Relaxed point defects in RuPSe (P21/c)

Each is one defect in a periodic cell, named by the atoms that it adds and removes. Nearby atoms may have rearranged, and its site needn't be the most stable one. Unless it was free, the lattice is the bulk crystal's, which may come from another functional.

One interstitial H atom (HP24Ru24Se24, charge +1), loosely relaxed in r2SCAN:
73
Lattice="1.5341 0 11.1919 8.2247 -5.9431 -5.5353 8.2247 5.9431 -5.5353" pbc="T T T"
P 11.047 0.789 -7.337
Ru 13.16 -0.094 -7.144
Ru 10.388 -3.066 -6.678
Ru 10.38 2.884 -6.682
P 12.508 -2.196 -6.486
Se 9.496 -0.719 -6.318
Se 15.475 -0.711 -6.271
Se 12.937 0.675 -4.723
P 9.933 -3.808 -4.557
P 9.907 2.172 -4.554
Ru 12.046 -2.925 -4.354
Ru 12.039 3.015 -4.353
Ru 9.215 0.039 -3.917
Ru 15.262 0.049 -3.851
P 11.395 -0.837 -3.701
Se 8.37 -2.329 -3.542
Se 8.364 3.651 -3.516
H 8.008 0.176 -2.838
Se 5.833 -3.691 -1.973
Se 5.839 2.253 -1.969
Se 11.831 -3.693 -1.932
Se 11.827 2.26 -1.933
P 8.808 -5.165 -1.762
P 2.819 0.778 -1.803
P 14.802 0.783 -1.722
Ru 4.947 -0.093 -1.608
Ru 10.921 -0.092 -1.579
P 8.848 0.813 -1.624
Ru 16.921 -0.091 -1.529
Ru 8.154 -3.062 -1.105
Ru 8.155 2.887 -1.089
P 4.281 -2.195 -0.949
P 10.279 -2.205 -0.91
P 10.28 3.76 -0.901
Se 1.258 -0.716 -0.78
Se 7.24 -0.738 -0.686
Se 13.245 -0.718 -0.699
Se 4.722 0.673 0.817
Se 10.721 0.676 0.863
Se 16.71 0.67 0.893
P 7.694 -3.794 1.027
P 7.689 2.161 1.049
P 13.688 2.15 1.065
Ru 9.817 -2.924 1.219
Ru 9.816 3.025 1.225
Ru 1.046 0.046 1.643
Ru 7.035 0.049 1.695
Ru 13.033 0.048 1.725
P 3.166 -0.825 1.839
P 9.158 -0.829 1.872
P 15.155 -0.822 1.918
P 9.161 5.125 1.88
Se 6.136 -2.3 2.051
Se 12.134 -2.297 2.09
Se 12.136 3.648 2.088
Se 6.138 3.651 2.055
Se 9.6 -3.691 3.644
Se 9.6 2.257 3.641
P 6.575 0.781 3.818
Ru 2.706 -0.09 3.968
Ru 8.702 -0.095 3.996
Ru 5.92 -3.063 4.471
Ru 5.92 2.883 4.476
P 8.045 -2.198 4.66
P 8.044 3.753 4.666
Se 5.023 -0.717 4.839
Se 2.494 0.675 6.391
Se 8.458 0.685 6.372
P 5.462 2.153 6.604
Ru 7.586 -2.927 6.793
Ru 7.59 3.022 6.797
Ru 4.812 0.05 7.261
P 6.923 -0.836 7.451

One interstitial H atom (HP24Ru24Se24, charge -1), loosely relaxed in r2SCAN:
73
Lattice="1.5341 0 11.1919 8.2247 -5.9431 -5.5353 8.2247 5.9431 -5.5353" pbc="T T T"
P 11.031 0.765 -7.323
Ru 13.16 -0.094 -7.137
Ru 10.38 -3.067 -6.675
Ru 10.388 2.87 -6.674
P 12.502 -2.195 -6.479
Se 9.446 -0.71 -6.302
Se 15.482 -0.723 -6.271
Se 12.979 0.674 -4.718
P 9.94 -3.806 -4.546
P 9.962 2.118 -4.545
Ru 12.066 -2.935 -4.351
Ru 12.068 3.019 -4.355
Ru 9.414 0.007 -3.876
Ru 15.274 0.048 -3.846
P 11.444 -0.83 -3.692
Se 8.403 -2.3 -3.527
Se 8.381 3.612 -3.531
H 7.886 0.618 -2.898
Se 5.838 -3.688 -1.978
Se 5.833 2.253 -1.97
Se 11.826 -3.699 -1.933
Se 11.835 2.241 -1.928
P 8.808 -5.173 -1.763
P 2.814 0.778 -1.796
P 8.787 0.768 -1.729
P 14.805 0.772 -1.713
Ru 4.937 -0.1 -1.615
Ru 10.961 -0.109 -1.54
Ru 16.927 -0.101 -1.52
Ru 8.158 -3.072 -1.106
Ru 8.162 2.885 -1.086
P 4.283 -2.197 -0.951
P 10.285 -2.201 -0.901
P 10.279 3.741 -0.899
Se 1.258 -0.728 -0.772
Se 7.246 -0.739 -0.701
Se 13.251 -0.721 -0.684
Se 4.726 0.664 0.813
Se 10.716 0.671 0.866
Se 16.718 0.674 0.903
P 7.7 -3.798 1.027
P 7.695 2.143 1.035
P 13.696 2.151 1.073
Ru 9.817 -2.934 1.222
Ru 9.817 3.019 1.237
Ru 1.052 0.038 1.645
Ru 7.031 0.04 1.685
Ru 13.037 0.055 1.736
P 3.173 -0.831 1.837
P 9.175 -0.829 1.879
P 15.152 -0.821 1.927
P 9.164 5.115 1.885
Se 6.146 -2.301 2.058
Se 12.124 -2.291 2.099
Se 6.147 3.641 2.055
Se 12.132 3.641 2.099
Se 9.598 -3.701 3.645
Se 9.587 2.242 3.648
P 6.568 0.774 3.832
Ru 2.702 -0.104 3.968
Ru 8.664 -0.103 3.961
Ru 5.919 -3.07 4.476
Ru 5.902 2.882 4.468
P 8.04 -2.199 4.65
P 8.028 3.746 4.669
Se 5.009 -0.725 4.841
Se 8.36 0.685 6.324
Se 2.48 0.667 6.385
P 5.434 2.154 6.603
Ru 7.593 -2.915 6.791
Ru 7.55 3.014 6.792
Ru 4.778 0.046 7.273
P 6.907 -0.806 7.421

One interstitial H atom (HP24Ru24Se24, atomic moments summing to 0.9 μB), loosely relaxed in r2SCAN:
73
Lattice="1.5341 0 11.1919 8.2247 -5.9431 -5.5353 8.2247 5.9431 -5.5353" pbc="T T T"
P 11.05 0.813 -7.339
Ru 13.166 -0.062 -7.149
Ru 10.381 -3.032 -6.68
Ru 10.39 2.913 -6.694
P 12.506 -2.161 -6.488
Se 9.492 -0.681 -6.317
Se 15.482 -0.679 -6.277
Se 12.949 0.708 -4.73
P 9.935 2.194 -4.556
P 9.891 -3.707 -4.538
Ru 12.042 -2.892 -4.355
Ru 12.067 3.051 -4.348
Ru 9.276 0.096 -3.893
Ru 15.262 0.084 -3.864
P 11.395 -0.785 -3.702
Se 8.361 -2.232 -3.517
Se 8.372 3.694 -3.533
Se 5.842 -3.654 -1.974
Se 5.839 2.292 -1.977
Se 11.834 -3.646 -1.932
Se 11.84 2.29 -1.931
P 2.813 0.813 -1.817
P 8.816 0.824 -1.765
P 8.817 -5.111 -1.75
P 14.798 0.815 -1.724
Ru 4.936 -0.053 -1.6
Ru 10.936 -0.054 -1.571
Ru 16.908 -0.06 -1.565
Ru 8.157 -3.019 -1.101
Ru 8.162 2.922 -1.11
P 4.288 -2.159 -0.949
P 10.281 -2.151 -0.909
P 10.284 3.791 -0.912
Se 7.265 -0.672 -0.736
Se 13.248 -0.681 -0.702
H 2.473 -0.067 0.798
Se 4.786 0.724 0.827
Se 10.726 0.712 0.85
Se 16.707 0.715 0.88
P 7.704 -3.76 1.024
P 7.708 2.191 1.022
P 13.696 2.186 1.061
Ru 9.826 -2.886 1.218
Ru 9.826 3.058 1.212
Ru 0.984 0.134 1.665
Ru 7.069 0.092 1.684
Ru 13.042 0.086 1.72
P 3.252 -0.806 1.877
P 9.182 -0.785 1.88
P 15.161 -0.786 1.912
P 9.164 5.156 1.862
Se 6.163 -2.263 2.05
Se 6.142 3.685 2.042
Se 12.143 -2.261 2.089
Se 12.145 3.682 2.077
Se 9.597 -3.653 3.636
Se 9.605 2.286 3.633
P 6.593 0.818 3.814
Ru 8.718 -0.057 4.009
Ru 2.721 -0.045 3.981
Ru 5.931 -3.024 4.47
Ru 5.926 2.918 4.466
P 8.052 -2.154 4.664
P 8.044 3.786 4.65
Se 5.044 -0.676 4.835
Se 2.501 0.714 6.387
Se 8.495 0.716 6.431
P 5.474 2.19 6.596
Ru 7.591 -2.881 6.796
Ru 7.595 3.06 6.787
Ru 4.828 0.091 7.251
P 6.938 -0.781 7.455
Se 2.743 -0.709 10.291
